Relaxed structures from a DFT study of interstitial H in amorphous In-Ga-Zn oxide (In:Ga:Zn = 3:2:1)

They can include metastable forms and reference structures, such as a clean host or a free molecule. Learned potentials proposed many of the starting structures, and made any amorphous part.

A periodic cell (Ga24HIn36O102Zn12, charge +1), relaxed in HSE06:
175
Lattice="13.0706 0 0 0 13.0706 0 0 0 13.0706" pbc="T T T"
Ga 10.87 2.188 0.203
O 12.135 9.25 0.213
Zn 7.754 1.387 0.399
O 10.355 12.033 0.398
Ga 5.551 11.4 0.464
O 7.199 12.273 0.54
O 8.798 9.202 0.629
O 6.014 1.895 0.692
In 12.3 11.342 0.68
O 0.634 3.173 0.912
O 3.15 1.42 0.981
O 10.218 3.767 0.979
O 4.463 4.124 1.041
Ga 7.885 5.979 1.01
Zn 4.525 6.045 1.105
Zn 0.659 8.295 1.082
O 3.922 11.914 1.136
In 10.576 8.073 1.207
H 8.557 3.75 1.253
O 7.681 4.181 1.422
O 5.924 9.808 1.367
Ga 0.095 5.283 1.532
O 6.481 6.976 1.468
O 0.96 12.217 1.536
O 11.428 1.242 1.661
In 2.603 3.444 1.713
O 9.636 6.161 1.656
O 12.415 7.07 2.114
In 3.839 9.479 2.068
O 1.82 5.4 2.166
Ga 4.098 0.422 2.318
O 8.408 1.081 2.301
In 6.001 3.328 2.312
O 1.735 9.337 2.279
In 7.815 9.545 2.39
Ga 7.326 12.672 2.412
In 10.168 12.753 2.424
O 4.11 7.38 2.517
In 12.817 2.315 2.726
O 11.624 11.204 2.729
Ga 10.348 4.7 2.8
O 12.213 4.379 2.869
O 8.518 11.393 2.882
O 5.682 12.636 3.105
O 4.671 2.009 3.198
O 9.905 8.61 3.222
Ga 1.259 12.37 3.333
O 5.121 4.908 3.498
Zn 2.578 6.621 3.458
O 1.627 2.924 3.579
O 2.904 0.058 3.714
In 5.96 6.86 3.672
O 0.042 0.612 3.945
Ga 11.061 9.91 3.895
Ga 12.191 7.017 3.992
O 7.278 8.46 3.956
Ga 1.169 9.454 4.046
O 4.243 10.055 4.006
Zn 8.886 1.93 4.122
O 7.82 5.87 4.102
O 9.981 3.509 4.152
O 12.498 8.813 4.29
O 10.603 6.147 4.413
O 9.864 0.218 4.501
O 7.052 2.735 4.48
Ga 8.972 7.271 4.466
Zn 0.936 4.375 4.7
O 1.1 11.14 4.665
Zn 2.308 1.567 4.824
Ga 5.504 1.792 4.823
O 2.18 8.12 4.823
In 5.316 11.565 4.906
O 0.356 6.18 4.981
Ga 4.358 4.526 5.094
O 2.772 5.437 5.206
In 11.821 12.748 5.257
O 10.771 10.852 5.397
Zn 7.495 4.536 5.531
O 7.267 10.971 5.511
O 3.958 2.718 5.567
Zn 3.86 8.865 5.633
O 5.395 7.541 5.687
O 5.671 0.349 5.894
O 12.792 3.572 6.009
In 10.838 4.417 5.973
O 8.735 8.035 6.105
In 6.849 9.008 6.082
In 9.042 11.703 6.116
Ga 1.755 6.801 6.175
O 5.673 4.829 6.322
O 1.55 1.158 6.577
O 11.431 1.312 6.572
O 4.84 10.326 6.595
O 8.946 4.557 6.802
O 12.644 11.934 6.973
Ga 0.012 2.075 7.059
O 8.787 0.35 7.317
O 3.215 7.683 7.252
In 1.538 12.145 7.393
In 4.82 6.331 7.496
In 3.814 2.858 7.608
In 6.793 0.678 7.659
O 0.867 6.737 7.749
O 11.292 8.287 7.656
In 12.038 10.16 7.78
O 9.79 10.652 7.92
Ga 10.385 1.106 8.019
In 9.277 8.548 8.036
O 5.777 2.4 8.066
O 11.279 5.012 8.108
O 7.219 9.107 8.174
Ga 4.761 11.101 8.226
O 3.419 12.352 8.233
O 3.593 4.792 8.257
O 1.164 10.002 8.292
Zn 12.133 6.733 8.357
O 6.169 12.153 8.761
O 12.728 2.024 8.869
In 9.21 4.989 8.869
In 1.958 8.047 8.917
O 9.869 2.545 9.043
O 2.799 2.39 9.26
O 5.549 6.93 9.329
O 1.032 12.666 9.384
O 9.038 7.095 9.533
O 10.75 0.055 9.615
Ga 6.181 8.64 9.572
O 4.707 9.795 9.57
Ga 6.352 3.069 9.684
In 11.826 3.638 9.711
O 7.354 4.577 9.66
Zn 9.839 11.274 9.742
O 11.974 10.417 9.941
In 2.893 0.485 10.021
O 7.226 1.492 10.085
In 2.906 4.341 10.184
O 12.714 7.475 10.206
In 0.984 10.781 10.357
O 2.492 6.447 10.468
In 12.671 0.521 10.561
In 9.218 1.215 10.561
O 0.6 4.186 10.674
O 10.327 4.612 10.682
O 2.349 9.092 10.731
In 6.312 12.747 10.748
O 5.141 3.857 10.878
O 8.411 12.236 10.934
In 6.201 5.782 10.976
O 9.515 9.612 10.997
O 4.619 0.852 11.185
In 11.516 8.839 11.195
Ga 8.715 7.772 11.259
O 6.913 8.348 11.273
Ga 3.918 10.245 11.254
O 2.785 11.702 11.312
In 0.561 6.144 11.451
O 1.46 1.189 11.612
O 5.563 11.086 11.749
O 12.019 2.214 11.792
Ga 3.083 7.6 11.909
O 0.107 11.942 11.972
Ga 0.89 2.903 12.121
O 2.666 3.619 12.162
O 8.019 6.059 12.22
O 10.329 7.379 12.236
O 4.735 6.659 12.299
O 9.285 1.714 12.493
In 4.471 2.517 12.491
In 10.335 5.278 12.556
In 8.836 10.994 12.579
O 3.942 9.111 12.798
O 1.613 7.201 12.934
O 12.392 5.447 12.96
Zn 5.889 8.303 13
In 2.151 12.816 13.03

A periodic cell (Ga24HIn36O102Zn12, charge +1), relaxed in r2SCAN:
175
Lattice="13.0706 0 0 0 13.0706 0 0 0 13.0706" pbc="T T T"
O 7.01 12.288 0.097
Ga 10.983 2.07 0.167
O 12.1 9.241 0.254
O 10.402 12.078 0.33
Ga 5.484 11.252 0.399
Zn 8.185 2.529 0.694
O 8.755 9.184 0.712
In 12.279 11.33 0.743
O 3.226 1.346 0.947
O 6.265 1.8 0.853
O 0.647 3.035 0.917
O 10.301 3.653 0.915
O 4.51 4.062 1.119
Ga 7.861 5.873 1.105
Zn 0.617 8.306 1.117
O 3.832 11.787 1.069
Zn 4.542 5.997 1.169
In 10.513 8.049 1.261
O 5.89 9.733 1.359
O 6.447 6.911 1.493
O 7.683 4.143 1.604
Ga 0.048 5.334 1.594
O 0.922 12.217 1.623
O 11.485 1.157 1.668
In 2.59 3.418 1.707
O 9.65 6.077 1.693
Ga 7.135 0.115 1.779
In 3.773 9.484 2.043
O 1.794 5.368 2.185
O 12.378 7.085 2.164
Ga 4.078 0.372 2.328
O 8.499 1.279 2.27
O 1.663 9.379 2.315
O 8.262 11.677 2.334
In 10.044 12.78 2.382
In 6.022 3.366 2.5
O 4.047 7.379 2.512
In 7.776 9.723 2.484
Ga 10.259 4.484 2.655
In 12.816 2.296 2.757
O 11.53 11.233 2.788
O 12.159 4.357 2.874
O 5.708 12.644 2.852
O 4.636 1.989 3.249
O 9.874 8.628 3.283
Ga 1.248 12.358 3.417
Zn 2.542 6.599 3.483
O 1.645 2.904 3.591
O 5.038 4.957 3.55
O 2.913 0.022 3.746
In 5.929 6.899 3.68
Ga 11.058 9.899 3.95
O 0.054 0.615 4.026
O 7.254 8.486 3.956
O 4.248 10.074 3.976
O 9.947 3.473 4.148
Ga 12.145 7.018 4.051
Ga 1.168 9.453 4.107
Zn 8.823 1.899 4.17
O 7.776 5.884 4.164
O 12.502 8.82 4.358
O 9.764 0.153 4.523
O 7.01 2.75 4.55
Ga 8.96 7.266 4.525
O 10.596 6.218 4.616
Zn 0.969 4.37 4.703
In 5.427 11.582 4.735
Zn 2.323 1.564 4.844
O 2.216 8.137 4.849
O 1.132 11.138 4.791
Ga 5.473 1.773 4.88
O 0.426 6.199 4.898
Ga 4.346 4.53 5.158
O 2.761 5.426 5.274
O 7.361 10.918 5.298
In 11.736 12.773 5.255
O 10.77 10.808 5.477
O 3.942 2.708 5.611
Zn 7.475 4.557 5.588
Zn 3.872 8.903 5.638
O 5.357 7.532 5.705
O 5.713 0.289 5.879
In 10.83 4.428 5.946
O 12.811 3.573 5.972
In 6.816 9.027 6.096
Ga 1.753 6.811 6.19
O 8.679 8.043 6.158
In 9.016 11.704 6.158
O 5.656 4.799 6.4
O 11.377 1.392 6.546
O 4.949 10.338 6.534
O 1.576 1.149 6.597
O 8.933 4.501 6.823
Ga 0.011 2.068 7.019
O 12.557 12.018 7.011
O 3.19 7.704 7.286
In 1.511 12.052 7.273
O 8.763 0.357 7.351
In 4.785 6.337 7.529
In 3.809 2.867 7.65
In 6.76 0.627 7.727
O 0.831 6.7 7.742
O 11.24 8.268 7.691
In 11.957 10.168 7.694
O 9.734 10.642 7.944
Ga 10.359 1.138 8.015
O 5.784 2.385 8.09
O 11.298 4.985 8.088
In 9.22 8.529 8.103
O 7.165 9.12 8.222
O 1.084 9.973 8.217
Ga 4.769 11.037 8.205
O 3.399 12.272 8.171
O 3.569 4.785 8.342
Zn 12.097 6.72 8.354
O 12.809 2.039 8.845
O 6.132 12.101 8.841
In 9.232 4.94 8.881
In 1.896 8.023 8.94
O 9.868 2.562 9.082
O 0.996 12.606 9.313
O 2.978 2.334 9.391
O 5.543 6.858 9.373
O 4.603 9.671 9.489
O 10.787 0.077 9.576
O 8.993 7.043 9.576
Ga 6.137 8.583 9.607
Ga 6.391 3.011 9.717
In 11.884 3.633 9.706
O 7.388 4.516 9.726
Zn 9.935 11.245 9.766
In 2.84 0.391 9.93
O 11.897 10.414 9.932
O 7.21 1.392 10.105
O 12.724 7.475 10.2
In 2.963 4.322 10.295
In 0.912 10.75 10.318
In 12.685 0.51 10.507
O 2.488 6.441 10.518
In 9.238 1.186 10.599
O 0.676 4.155 10.704
O 10.419 4.663 10.672
O 2.229 9.102 10.743
O 8.581 12.164 10.896
In 6.521 12.573 10.864
O 5.21 3.743 10.986
In 6.244 5.747 11.034
O 9.476 9.543 11.04
In 11.496 8.815 11.224
Ga 3.826 10.157 11.18
Ga 8.708 7.736 11.308
O 6.872 8.236 11.312
O 2.814 11.724 11.261
O 4.671 0.699 11.359
In 0.527 6.123 11.481
O 1.501 1.141 11.573
O 12.082 2.18 11.744
O 5.462 10.949 11.656
H 4.335 13.062 11.93
Ga 3.072 7.519 11.983
O 0.15 11.903 12.012
Ga 0.941 2.849 12.135
O 2.725 3.562 12.262
O 8.044 5.976 12.295
O 4.714 6.557 12.348
O 10.329 7.345 12.282
O 9.331 1.691 12.523
In 10.311 5.239 12.581
In 4.615 2.514 12.665
In 8.847 10.977 12.658
O 3.903 9.046 12.767
O 12.389 5.399 12.998
O 1.568 7.186 12.987
In 2.045 12.742 13.037
Zn 5.887 8.225 13.054

A periodic cell (Ga24HIn36O102Zn12, charge +1), relaxed in HSE06:
175
Lattice="13.0706 0 0 0 13.0706 0 0 0 13.0706" pbc="T T T"
O 7.031 12.248 0.145
Ga 10.977 2.08 0.17
O 12.091 9.239 0.25
O 10.376 12.066 0.341
Ga 5.475 11.254 0.396
Zn 8.131 2.479 0.67
O 8.769 9.202 0.724
In 12.262 11.334 0.712
O 3.207 1.354 0.938
O 6.223 1.785 0.858
O 0.675 3.012 0.919
O 10.306 3.671 0.894
O 4.468 4.059 1.127
Ga 7.856 5.856 1.073
Zn 0.61 8.307 1.104
O 3.846 11.816 1.07
Zn 4.55 5.995 1.166
In 10.503 8.041 1.265
O 5.877 9.731 1.352
O 7.645 4.126 1.549
O 6.455 6.9 1.494
Ga 0.045 5.337 1.605
O 0.92 12.19 1.582
O 11.46 1.17 1.67
O 9.633 6.067 1.691
Ga 7.138 0.07 1.824
In 2.582 3.401 1.751
In 3.792 9.462 2.062
O 1.788 5.358 2.185
O 12.365 7.077 2.163
Ga 4.066 0.382 2.316
O 8.487 1.258 2.259
O 1.697 9.337 2.306
O 8.25 11.668 2.442
In 10.042 12.767 2.391
In 6.002 3.364 2.479
O 4.062 7.369 2.53
In 7.763 9.716 2.463
Ga 10.259 4.47 2.629
In 12.816 2.283 2.739
O 11.512 11.207 2.737
O 12.152 4.337 2.86
O 5.694 12.689 2.904
O 4.593 2.021 3.237
O 9.882 8.604 3.282
Ga 1.232 12.361 3.378
Zn 2.534 6.597 3.484
O 1.615 2.903 3.614
O 5.073 4.959 3.565
O 2.88 0.048 3.712
In 5.948 6.907 3.68
Ga 11.06 9.896 3.921
O 0.009 0.589 3.973
O 7.24 8.517 3.955
O 4.274 10.079 3.974
Zn 8.828 1.906 4.145
O 9.912 3.513 4.142
Ga 12.143 7.026 4.053
Ga 1.171 9.449 4.085
O 7.769 5.909 4.206
O 12.505 8.824 4.329
O 9.789 0.173 4.517
O 6.989 2.741 4.535
Ga 8.973 7.273 4.538
Zn 0.928 4.365 4.728
O 10.61 6.239 4.658
O 1.131 11.133 4.731
In 5.439 11.578 4.745
Ga 5.449 1.771 4.846
Zn 2.316 1.556 4.864
O 0.442 6.213 4.878
O 2.22 8.149 4.855
Ga 4.328 4.528 5.139
O 2.755 5.425 5.274
In 11.75 12.766 5.26
O 10.757 10.824 5.424
O 7.342 10.949 5.384
O 3.946 2.708 5.638
Zn 7.454 4.546 5.598
Zn 3.882 8.907 5.634
O 5.38 7.535 5.72
O 5.68 0.3 5.865
In 10.797 4.448 5.949
O 12.754 3.571 5.986
In 6.822 9.039 6.104
Ga 1.76 6.823 6.184
O 8.682 8.074 6.151
In 9.044 11.692 6.154
O 5.599 4.768 6.436
O 1.472 1.081 6.543
O 4.94 10.346 6.542
O 11.373 1.337 6.581
O 8.92 4.516 6.84
Ga 13.053 2.064 7.025
O 12.565 11.939 6.978
O 3.196 7.709 7.288
In 1.491 12.07 7.292
O 8.759 0.322 7.358
In 4.803 6.379 7.535
In 6.759 0.587 7.666
In 4.043 3.007 7.669
O 0.837 6.732 7.734
O 11.245 8.259 7.692
In 11.985 10.135 7.736
O 9.766 10.627 7.938
Ga 10.341 1.114 8.034
O 5.938 2.381 8.132
O 11.283 4.984 8.101
In 9.233 8.529 8.087
O 7.184 9.124 8.22
O 1.093 9.973 8.245
Ga 4.755 11.048 8.208
O 3.374 12.263 8.179
O 3.604 4.852 8.388
Zn 12.107 6.713 8.367
O 6.106 12.136 8.841
O 12.809 2.053 8.854
In 9.232 4.959 8.892
In 1.908 8.031 8.936
O 9.863 2.527 9.106
O 3.043 2.351 9.292
O 0.991 12.623 9.316
O 5.587 6.878 9.368
O 4.626 9.691 9.5
O 10.795 0.059 9.595
O 9.011 7.058 9.567
Ga 6.161 8.607 9.613
In 11.867 3.63 9.706
O 7.407 4.529 9.742
Ga 6.477 2.989 9.793
Zn 9.945 11.221 9.767
In 2.835 0.434 9.899
O 11.921 10.383 9.951
O 7.237 1.392 10.248
O 12.699 7.441 10.228
In 2.918 4.304 10.266
In 0.922 10.768 10.319
In 12.689 0.521 10.511
O 2.481 6.445 10.516
In 9.259 1.147 10.625
O 0.662 4.157 10.703
O 10.411 4.648 10.678
O 2.234 9.111 10.729
O 8.568 12.135 10.892
In 6.517 12.581 10.862
O 5.254 3.729 11.009
In 6.224 5.734 11.024
O 9.502 9.532 11.053
In 11.5 8.795 11.236
Ga 3.822 10.175 11.176
O 4.648 0.705 11.341
Ga 8.706 7.73 11.3
O 6.895 8.298 11.313
O 2.803 11.739 11.252
O 1.511 1.15 11.549
In 0.545 6.119 11.488
O 5.444 10.996 11.656
O 12.093 2.171 11.758
H 4.312 13.048 11.88
Ga 3.075 7.529 11.969
O 0.136 11.922 11.995
Ga 0.947 2.847 12.135
O 2.732 3.552 12.208
O 8.02 6.002 12.271
O 4.721 6.568 12.341
O 10.317 7.338 12.298
O 9.341 1.699 12.523
In 10.339 5.245 12.573
In 8.851 10.96 12.639
In 4.594 2.512 12.662
O 3.912 9.054 12.744
O 12.409 5.395 13.001
O 1.577 7.194 12.976
Zn 5.888 8.22 13.039
In 2.044 12.755 13.019

A periodic cell (Ga24HIn36O102Zn12, charge +1), relaxed in r2SCAN:
175
Lattice="13.0706 0 0 0 13.0706 0 0 0 13.0706" pbc="T T T"
Ga 10.959 2.075 0.214
O 7.025 12.297 0.155
O 12.132 9.251 0.252
Ga 5.489 11.274 0.366
O 10.381 12.053 0.355
Zn 8.211 2.54 0.722
O 8.774 9.208 0.699
In 12.293 11.355 0.738
O 6.294 1.786 0.916
O 3.248 1.358 0.966
O 0.779 3.114 0.992
O 10.322 3.663 0.991
O 4.466 4.042 1.029
Ga 7.877 5.899 1.068
Zn 0.644 8.271 1.1
O 3.886 11.794 1.148
Zn 4.565 6 1.177
In 10.538 8.07 1.247
O 5.91 9.759 1.353
O 7.636 4.172 1.521
O 6.456 6.926 1.469
Ga 0.16 5.239 1.574
O 0.959 12.219 1.599
O 11.531 1.129 1.669
O 9.663 6.1 1.669
Ga 7.157 0.118 1.833
In 2.73 3.303 1.991
O 12.437 7.026 2.124
In 3.811 9.492 2.05
O 1.894 5.32 2.221
Ga 4.095 0.364 2.342
O 8.558 1.273 2.265
O 1.701 9.348 2.282
In 10.056 12.753 2.403
In 6.021 3.393 2.472
O 4.09 7.391 2.516
In 7.783 9.725 2.466
O 8.243 11.691 2.453
Ga 10.321 4.577 2.74
In 12.812 2.294 2.783
O 11.561 11.235 2.795
O 12.222 4.357 2.9
O 5.743 12.811 3.006
O 4.522 2.089 3.197
O 9.898 8.639 3.266
Ga 1.263 12.33 3.391
O 4.984 4.95 3.521
Zn 2.617 6.582 3.492
O 1.597 2.888 3.71
In 5.942 6.885 3.676
O 2.918 0.018 3.753
O 7.293 8.466 3.941
Ga 12.176 6.977 3.998
Ga 11.088 9.895 3.956
O 4.288 10.08 3.986
O 0.108 0.613 4.054
O 7.793 5.862 4.108
Ga 1.177 9.419 4.064
Zn 8.853 1.898 4.154
O 9.989 3.459 4.166
O 12.512 8.78 4.309
O 9.814 0.155 4.543
O 6.993 2.725 4.459
O 10.587 6.149 4.465
Ga 8.962 7.269 4.473
O 1.1 11.1 4.725
Ga 5.456 1.742 4.804
Zn 0.956 4.384 4.777
O 2.221 8.112 4.835
In 5.456 11.582 4.783
Zn 2.294 1.503 4.879
O 0.356 6.183 5.011
Ga 4.351 4.502 5.174
O 2.765 5.425 5.264
O 7.383 10.904 5.345
In 11.796 12.739 5.266
Zn 7.511 4.549 5.548
O 10.813 10.806 5.492
O 3.954 2.685 5.578
Zn 3.883 8.902 5.633
O 5.372 7.536 5.685
O 5.706 0.311 5.887
O 12.807 3.567 6.042
In 10.844 4.427 5.967
O 8.716 8 6.137
In 6.845 9.002 6.091
Ga 1.758 6.808 6.202
In 9.045 11.726 6.157
O 5.72 4.826 6.327
O 11.433 1.331 6.587
O 4.948 10.337 6.554
O 1.679 1.254 6.713
O 8.944 4.494 6.812
O 12.668 12.007 7.017
Ga 0.025 2.072 7.084
O 3.215 7.692 7.268
O 8.77 0.376 7.35
In 1.582 12.092 7.43
In 4.794 6.289 7.495
In 3.614 2.646 7.599
O 11.28 8.292 7.679
In 12 10.19 7.74
In 6.756 0.654 7.751
O 0.864 6.713 7.779
O 9.765 10.653 7.948
Ga 10.369 1.129 8.034
O 5.635 2.339 8.092
O 3.534 4.682 8.146
O 11.288 5.011 8.111
In 9.255 8.528 8.081
O 7.186 9.073 8.208
Ga 4.816 11.052 8.223
O 3.479 12.336 8.239
O 1.143 10.004 8.295
Zn 12.118 6.736 8.358
O 6.197 12.084 8.846
O 12.794 2.041 8.898
In 9.21 4.93 8.889
In 1.955 8.048 8.935
O 9.887 2.574 9.08
O 2.825 2.336 9.409
O 5.487 6.841 9.357
O 1.087 12.652 9.419
O 4.608 9.665 9.483
O 10.792 0.086 9.614
O 9.02 7.039 9.555
Ga 6.13 8.556 9.582
Ga 6.297 3.019 9.673
In 11.857 3.646 9.724
O 7.333 4.516 9.663
Zn 9.89 11.273 9.768
O 7.221 1.437 10.019
O 11.925 10.44 9.953
In 2.976 0.409 10.101
In 2.908 4.34 10.095
O 12.709 7.491 10.206
In 0.945 10.76 10.389
O 2.484 6.407 10.487
In 12.717 0.531 10.554
In 9.21 1.199 10.595
O 0.671 4.147 10.718
O 10.388 4.651 10.706
O 2.272 9.048 10.776
O 8.515 12.197 10.894
In 6.414 12.666 10.889
O 5.166 3.769 10.969
In 6.225 5.736 11.022
O 9.466 9.544 11.02
In 11.488 8.839 11.224
Ga 3.872 10.14 11.199
O 4.691 0.753 11.323
Ga 8.716 7.708 11.29
O 6.864 8.19 11.284
O 2.792 11.646 11.323
In 0.511 6.135 11.457
O 5.526 10.899 11.65
O 1.538 1.219 11.672
O 12.093 2.202 11.814
Ga 3.075 7.521 11.961
O 0.145 11.958 12.021
Ga 0.862 2.882 12.2
O 2.757 3.646 12.165
O 8.058 5.987 12.261
O 4.685 6.527 12.342
O 10.352 7.344 12.278
O 9.334 1.726 12.516
In 4.696 2.38 12.631
In 10.348 5.23 12.622
In 8.818 10.992 12.621
H 3.031 4.407 12.699
O 3.93 9.028 12.789
O 12.444 5.316 12.989
O 1.596 7.12 12.984
Zn 5.893 8.239 13.039
In 2.144 12.762 13.053

A periodic cell (Ga24HIn36O102Zn12, charge +1), relaxed in HSE06:
175
Lattice="13.0706 0 0 0 13.0706 0 0 0 13.0706" pbc="T T T"
Ga 10.947 2.071 0.202
O 7.031 12.271 0.202
O 12.116 9.255 0.256
Ga 5.487 11.266 0.374
O 10.364 12.062 0.359
Zn 8.169 2.501 0.709
O 8.785 9.227 0.726
In 12.278 11.367 0.706
O 3.246 1.356 0.941
O 6.265 1.762 0.942
O 10.305 3.668 0.945
O 0.803 3.078 0.973
O 4.42 4.038 1.024
Ga 7.87 5.878 1.055
Zn 0.63 8.293 1.103
Zn 4.561 5.997 1.174
O 3.908 11.812 1.16
In 10.523 8.062 1.261
O 5.9 9.748 1.356
O 7.609 4.153 1.498
O 6.454 6.906 1.468
Ga 0.135 5.279 1.6
O 0.963 12.202 1.554
O 11.504 1.149 1.665
O 9.647 6.081 1.682
Ga 7.149 0.097 1.875
In 2.707 3.302 1.985
O 12.417 7.035 2.141
In 3.824 9.481 2.071
O 1.867 5.317 2.228
Ga 4.082 0.376 2.335
O 8.554 1.255 2.257
O 1.729 9.323 2.289
In 10.054 12.745 2.412
In 5.994 3.391 2.453
O 4.097 7.387 2.535
In 7.769 9.728 2.461
O 8.23 11.687 2.519
Ga 10.303 4.525 2.681
O 11.538 11.208 2.739
In 12.821 2.282 2.753
O 12.195 4.331 2.871
O 5.731 12.883 3.076
O 4.478 2.123 3.194
O 9.911 8.612 3.272
Ga 1.243 12.346 3.352
O 5.015 4.963 3.518
Zn 2.596 6.588 3.494
O 2.884 0.049 3.72
O 1.579 2.883 3.708
In 5.957 6.902 3.672
O 7.288 8.49 3.942
Ga 11.09 9.896 3.929
O 0.04 0.584 3.981
Ga 12.165 6.998 4.024
O 4.318 10.097 3.985
Zn 8.851 1.904 4.135
Ga 1.181 9.427 4.059
O 9.94 3.503 4.154
O 7.778 5.889 4.157
O 12.518 8.795 4.3
O 6.967 2.718 4.439
O 9.827 0.171 4.536
Ga 8.972 7.273 4.497
O 10.603 6.191 4.557
O 1.102 11.112 4.676
Ga 5.448 1.714 4.763
Zn 0.926 4.373 4.789
O 2.228 8.132 4.847
In 5.462 11.589 4.811
Zn 2.3 1.511 4.902
O 0.397 6.2 4.965
Ga 4.338 4.502 5.135
O 2.764 5.419 5.267
In 11.805 12.735 5.275
O 10.789 10.824 5.436
O 7.367 10.928 5.404
O 3.963 2.681 5.606
Zn 7.479 4.547 5.57
Zn 3.894 8.912 5.628
O 5.393 7.542 5.696
O 5.687 0.327 5.907
O 12.752 3.565 6.039
In 10.809 4.452 5.957
O 8.706 8.028 6.141
In 6.849 9.017 6.101
In 9.065 11.716 6.143
Ga 1.771 6.816 6.196
O 5.654 4.797 6.361
O 1.519 1.117 6.615
O 11.417 1.287 6.614
O 4.944 10.342 6.562
O 8.931 4.511 6.827
O 12.651 11.922 6.994
Ga 13.065 2.061 7.071
O 3.22 7.7 7.273
O 8.774 0.335 7.355
In 1.546 12.128 7.419
In 4.825 6.347 7.499
In 3.953 2.86 7.639
In 6.778 0.62 7.737
O 11.28 8.28 7.671
O 0.873 6.724 7.772
In 12.02 10.153 7.783
O 9.785 10.638 7.943
Ga 10.354 1.095 8.051
O 5.87 2.397 8.135
O 11.277 5.008 8.112
In 9.262 8.537 8.067
O 3.564 4.791 8.217
O 7.194 9.074 8.211
Ga 4.79 11.051 8.229
O 3.442 12.306 8.243
O 1.143 9.995 8.321
Zn 12.125 6.732 8.366
O 6.161 12.103 8.847
O 12.814 2.062 8.897
In 9.223 4.989 8.885
In 1.959 8.056 8.928
O 9.894 2.524 9.114
O 2.904 2.356 9.274
O 5.532 6.852 9.362
O 1.082 12.662 9.411
O 4.627 9.674 9.5
O 10.808 0.05 9.624
O 9.046 7.074 9.556
Ga 6.152 8.571 9.598
In 11.811 3.621 9.705
O 7.381 4.56 9.669
Ga 6.471 3 9.781
Zn 9.893 11.231 9.775
In 2.976 0.442 10.047
In 2.698 4.335 10.018
O 11.946 10.405 9.975
O 7.28 1.379 10.085
O 12.663 7.459 10.234
In 0.957 10.774 10.379
In 12.724 0.534 10.543
O 2.43 6.408 10.492
In 9.249 1.122 10.625
O 0.624 4.149 10.728
O 10.393 4.662 10.698
O 2.279 9.047 10.766
O 8.504 12.15 10.906
In 6.404 12.65 10.885
In 6.215 5.717 11.03
O 5.381 3.703 11.105
O 9.487 9.54 11.052
In 11.487 8.827 11.247
Ga 3.867 10.149 11.204
O 4.681 0.748 11.283
Ga 8.714 7.713 11.294
O 6.882 8.229 11.296
O 2.785 11.655 11.312
In 0.49 6.147 11.488
O 1.556 1.226 11.626
O 5.515 10.915 11.661
O 12.101 2.179 11.817
Ga 3.058 7.528 11.954
O 0.135 11.972 11.999
O 2.793 3.633 12.063
Ga 0.864 2.864 12.195
O 8.047 6.001 12.257
O 4.672 6.536 12.331
O 10.339 7.341 12.305
O 9.33 1.73 12.508
In 4.706 2.349 12.625
H 3.118 4.365 12.604
In 10.351 5.239 12.604
In 8.822 10.984 12.633
O 3.925 9.032 12.783
O 12.439 5.317 13.008
O 1.581 7.143 12.982
Zn 5.878 8.229 13.031
In 2.151 12.77 13.025
